Relaxed point defects in Mg4CdTe5 (P3m1)

Each is one defect in a periodic cell, named by the atoms that it adds and removes. Nearby atoms may have rearranged, and its site needn't be the most stable one. Unless it was free, the lattice is the bulk crystal's, which may come from another functional.

One interstitial I atom (Cd8IMg32Te40, net moment 1 μB), relaxed in r2SCAN+rVV10 with the lattice free:
81
Lattice="9.1238 0.0211 0.0343 4.5436 -7.912 0.0343 -0.1399 0.0809 -37.7678" pbc="T T T"
Mg 2.164 -3.892 -37.739
Mg 4.456 0.077 -37.739
Te 4.444 -5.21 -36.824
Te 9.001 -5.193 -36.806
Te 2.167 -1.248 -36.839
Te 6.737 -1.239 -36.824
Mg 4.425 -5.199 -34.031
Mg 8.986 -5.185 -34.013
Mg 2.152 -1.239 -34.04
Mg 6.718 -1.228 -34.031
Te 8.976 -7.82 -33.095
Te 13.532 -7.809 -33.071
Te 6.699 -3.865 -33.113
Te 11.263 -3.859 -33.095
Mg 8.982 -7.811 -30.3
Mg 13.52 -7.803 -30.274
Mg 6.695 -3.862 -30.322
Mg 11.258 -3.868 -30.3
Te 2.147 -1.237 -29.481
Te 4.42 -5.185 -29.392
Te 8.968 -5.175 -29.375
Te 6.703 -1.23 -29.392
Mg 2.137 -1.231 -26.704
Mg 4.423 -5.163 -26.591
Mg 8.926 -5.15 -26.574
Mg 6.686 -1.245 -26.591
Te 8.93 -7.81 -25.713
Te 13.532 -7.81 -25.724
Te 11.232 -3.823 -25.713
Te 6.667 -3.846 -25.574
Mg 8.899 -7.816 -22.931
Mg 13.572 -7.833 -22.949
Mg 11.221 -3.794 -22.931
Mg 6.641 -3.831 -22.711
Te 4.295 -5.246 -22.087
Te 6.694 -1.092 -22.087
Te 9.001 -5.194 -22.034
Te 2.13 -1.227 -21.887
Te 6.724 -3.879 -19.26
Cd 4.252 -5.339 -19.241
Cd 9.139 -5.273 -19.169
Cd 6.752 -1.008 -19.241
Cd 2.189 -1.261 -19.023
Te 9.01 -7.784 -17.977
Te 11.249 -3.906 -17.977
Te 13.565 -7.829 -17.871
I 5.474 -3.158 -16.477
Mg 2.492 -4.029 -15.125
Mg 4.738 -0.139 -15.125
Mg 0.082 -0.044 -15.044
Te 9.236 -5.329 -14.177
Mg 6.83 -3.94 -14.209
Te 2.39 -1.377 -14.193
Te 4.521 -5.468 -13.764
Te 6.999 -1.177 -13.764
Cd 2.388 -1.376 -11.356
Cd 9.221 -5.32 -11.333
Cd 4.538 -5.388 -10.955
Cd 6.938 -1.231 -10.955
Te 6.914 -3.989 -10.257
Te 2.265 -3.955 -10.192
Te 4.56 0.021 -10.192
Te 0.187 -0.105 -10.076
Mg 2.307 -3.978 -7.393
Mg 6.906 -3.984 -7.448
Mg 4.601 -0.004 -7.393
Mg 0.089 -0.048 -7.303
Te 4.612 -5.281 -6.497
Te 6.882 -1.349 -6.497
Te 9.16 -5.286 -6.449
Te 2.37 -1.365 -6.434
Mg 4.595 -5.284 -3.697
Mg 9.149 -5.279 -3.654
Mg 6.876 -1.333 -3.697
Mg 2.332 -1.343 -3.649
Te 2.307 -3.985 -2.764
Te 6.864 -3.96 -2.758
Te 0.028 -0.013 -2.809
Te 4.608 -0.001 -2.764
Mg 6.862 -3.959 0.037
Mg 0.029 -0.014 -0.011
